Relaxed point defects in TeSn2I6Cd2 (P-3m1)

Each is one defect in a periodic cell, named by the atoms that it adds and removes. Nearby atoms may have rearranged, and its site needn't be the most stable one. Unless it was free, the lattice is the bulk crystal's, which may come from another functional.

One interstitial H atom (Cd14HI42Sn14Te7, charge +1), relaxed in HSE06:
78
Lattice="8.6859 7.5222 0 10.8573 -3.7611 0 -4.3429 0 -24.5605" pbc="T T T"
Te -0.018 0.003 -24.512
Te 4.34 0.008 -24.539
Te 8.676 0.006 -24.545
Te 10.859 3.744 -24.524
Sn 2.154 -1.247 -22.67
Sn 6.506 -1.228 -22.666
Sn -0.038 2.517 -22.663
Sn 4.313 2.496 -22.595
Sn 8.692 2.509 -22.647
Sn 13.011 2.54 -22.603
Sn 6.522 6.286 -22.629
I -2.169 1.265 -20.754
I 8.662 5.057 -20.753
I 4.338 -2.524 -20.749
I 2.203 1.294 -20.748
I 6.496 1.267 -20.745
I 10.845 1.278 -20.741
I 4.332 5.016 -20.738
I 2.18 -1.246 -17.338
I 6.519 -1.249 -17.349
I 0.004 2.515 -17.342
I 4.347 2.514 -17.338
I 8.691 2.517 -17.343
I 13.034 2.509 -17.338
I 6.521 6.276 -17.345
Cd -0.001 0.005 -15.674
Cd 4.346 0.003 -15.671
Cd 8.683 0.002 -15.676
Cd 2.172 3.765 -15.666
Cd 6.515 3.762 -15.672
Cd 10.858 3.762 -15.669
Cd 15.205 3.762 -15.675
I 8.68 -2.505 -14.008
I 6.51 1.249 -14.006
I 10.847 1.25 -14.007
I 2.163 1.256 -14.008
I 4.345 5.015 -14.005
I 8.677 5.016 -14.009
I 13.03 5.011 -14.011
I 2.224 -1.271 -10.658
I 4.299 2.54 -10.569
I 12.977 2.493 -10.596
I 8.633 2.553 -10.587
I 10.783 -1.265 -10.508
I 6.507 -1.234 -10.545
I 6.481 6.352 -10.514
Cd 0.13 -0.075 -9.035
Cd 4.324 0.032 -8.921
Cd 12.986 0.007 -8.891
Cd 8.627 0.093 -8.906
Cd 6.454 3.808 -8.908
Cd 10.813 3.751 -8.937
Cd 15.08 3.766 -8.924
I 12.945 5.028 -7.259
I 8.659 5.059 -7.263
I 8.573 -2.451 -7.157
I 2.116 1.238 -7.245
I 6.456 1.314 -7.232
I 10.805 1.267 -7.227
I 15.137 1.286 -7.226
H 7.533 -1.838 -5.485
I 6.558 -1.294 -4.109
I 10.864 -1.296 -3.785
I 4.338 2.507 -3.786
I 8.662 2.49 -3.784
I 12.993 2.5 -3.778
I 17.368 2.504 -3.795
I 10.871 6.243 -3.781
Sn 2.184 1.241 -1.877
Sn 10.848 1.23 -1.889
Sn 15.192 1.245 -1.893
Sn 8.689 5.014 -1.909
Sn 8.733 -2.543 -1.823
Sn 6.53 1.326 -1.805
Sn 12.969 4.949 -1.804
Te 6.516 3.733 -0.028
Te 10.885 3.774 -0.039
Te 19.516 3.765 -0.005

One interstitial H atom (Cd14HI42Sn14Te7, atomic moments summing to 0.5 μB), loosely relaxed in HSE06:
78
Lattice="8.6859 7.5222 0 10.8573 -3.7611 0 -4.3429 0 -24.5605" pbc="T T T"
Te 4.327 0.023 -24.486
Te 8.662 0.021 -24.518
Te 10.839 3.765 -24.491
Te -0.102 0.041 -24.394
Sn 8.648 2.526 -22.65
Sn 12.993 2.459 -22.676
Sn 4.374 2.564 -22.704
Sn 2.163 -1.218 -22.606
Sn 6.485 -1.237 -22.632
Sn -0.019 2.576 -22.601
Sn 6.441 6.284 -22.54
I 4.321 -2.489 -20.742
I 8.653 -2.462 -20.694
I 2.193 1.318 -20.744
I 6.476 1.268 -20.73
I 10.817 1.337 -20.696
I 4.273 5.024 -20.676
I 8.615 5.07 -20.71
I 2.165 -1.24 -17.336
I 6.506 -1.24 -17.333
I -0.008 2.52 -17.334
I 4.334 2.514 -17.332
I 8.674 2.523 -17.336
I 13.02 2.524 -17.331
I 6.506 6.284 -17.331
Cd -0.008 0.009 -15.676
Cd 4.335 0.006 -15.673
Cd 8.676 0.008 -15.679
Cd 2.161 3.769 -15.676
Cd 6.502 3.767 -15.677
Cd 10.847 3.77 -15.68
Cd 15.192 3.77 -15.674
I 8.672 -2.502 -14.006
I 2.161 1.257 -14.007
I 6.506 1.255 -14.006
I 10.841 1.26 -14.011
I 4.329 5.017 -14.007
I 8.672 5.018 -14.011
I 13.018 5.017 -14.003
I 2.207 -1.272 -10.631
I 6.508 -1.25 -10.581
I 10.871 -1.241 -10.619
I 4.33 2.511 -10.587
I 8.682 2.528 -10.608
I 13 2.484 -10.597
I 6.497 6.251 -10.63
Cd 0.077 -0.05 -9.027
Cd 8.695 0.031 -8.973
Cd 15.161 3.728 -8.976
Cd 4.339 0.013 -8.911
Cd 13.019 -0.016 -8.894
Cd 10.836 3.738 -8.911
Cd 6.499 3.782 -8.919
I 8.761 -2.569 -7.37
I 2.173 1.234 -7.255
I 6.52 1.276 -7.284
I 15.183 1.264 -7.253
I 8.69 5.011 -7.263
I 13.004 4.992 -7.287
I 10.832 1.232 -7.248
H 7.387 -1.788 -5.695
I 6.62 -1.319 -4.277
I 17.357 2.515 -3.758
I 10.847 -1.257 -3.741
I 8.624 2.448 -3.734
I 4.343 2.483 -3.732
I 13.014 2.549 -3.722
I 10.864 6.26 -3.737
Sn 15.185 1.248 -1.857
Sn 2.144 1.257 -1.854
Sn 10.862 1.312 -1.866
Sn 8.67 4.967 -1.881
Sn 8.681 -2.509 -1.778
Sn 6.402 1.03 -1.774
Sn 13.148 5.191 -1.793
Te 6.483 3.689 0.002
Te 19.481 3.769 -0.006
Te 10.91 3.853 -0.01

One interstitial H atom (Cd14HI42Sn14Te7, charge -1), relaxed in HSE06:
78
Lattice="8.6859 7.5222 0 10.8573 -3.7611 0 -4.3429 0 -24.5605" pbc="T T T"
Te -0.006 -0.018 -24.158
Sn 4.36 2.535 -22.778
Sn 8.7 2.482 -22.76
Sn 12.988 2.51 -22.788
Sn 6.484 -1.273 -22.739
Sn 2.208 -1.258 -22.529
Sn -0.005 2.523 -22.53
Sn 6.462 6.22 -22.537
I 6.509 1.247 -20.824
I 4.465 -2.59 -20.713
I 8.638 -2.477 -20.691
I 2.209 1.283 -20.679
I 10.834 1.394 -20.712
I 4.224 4.929 -20.719
I 8.676 4.966 -20.701
I 2.182 -1.256 -17.332
I 6.516 -1.244 -17.331
I 0.005 2.516 -17.333
I 4.354 2.508 -17.328
I 8.684 2.509 -17.329
I 13.036 2.509 -17.326
I 6.514 6.27 -17.334
Cd 0 -0.001 -15.693
Cd 4.346 0.001 -15.676
Cd 8.685 0.004 -15.681
Cd 2.173 3.761 -15.681
Cd 6.516 3.758 -15.677
Cd 10.859 3.759 -15.68
Cd 15.199 3.763 -15.68
I 8.684 -2.51 -14.005
I 2.163 1.247 -14.004
I 6.512 1.248 -13.992
I 10.853 1.252 -14.001
I 4.34 5.01 -13.999
I 8.684 5.013 -14.004
I 13.026 5.012 -13.995
I 2.178 -1.259 -10.566
I 6.525 -1.256 -10.559
I 10.868 -1.248 -10.569
I 4.346 2.503 -10.566
I 8.692 2.495 -10.569
I 13.026 2.507 -10.568
I 6.518 6.266 -10.584
Cd 0.005 -0.013 -8.905
Cd 4.345 -0.007 -8.882
Cd 8.694 -0.005 -8.88
Cd 13.024 -0.002 -8.883
Cd 10.856 3.743 -8.884
Cd 6.508 3.75 -8.902
Cd 15.206 3.757 -8.894
I 8.665 4.983 -7.253
I 8.711 -2.53 -7.245
I 2.168 1.242 -7.239
I 6.509 1.239 -7.232
I 10.851 1.24 -7.22
I 15.194 1.257 -7.247
I 13.024 5.001 -7.237
I 6.714 -1.396 -3.954
I 10.63 6.136 -3.976
I 4.32 2.678 -3.904
I 12.995 2.526 -3.775
I 6.502 6.211 -3.796
I 10.972 -1.307 -3.736
I 8.607 2.364 -3.749
H 4.33 -0.08 -2.467
Sn 13.024 5.413 -2.131
Sn 2.49 1.051 -1.985
Sn 6.241 1.066 -1.961
Sn 8.817 -2.565 -1.847
Sn 10.872 1.226 -1.838
Sn 15.14 1.352 -1.84
Sn 8.614 4.883 -1.842
Te 13.056 -0.077 -0.01
Te 8.623 -0.03 -0.027
Te 6.433 3.678 -0.031
Te 10.879 3.8 -0.013
Te 15.177 3.865 -0.016
Te 8.767 7.454 -0.023
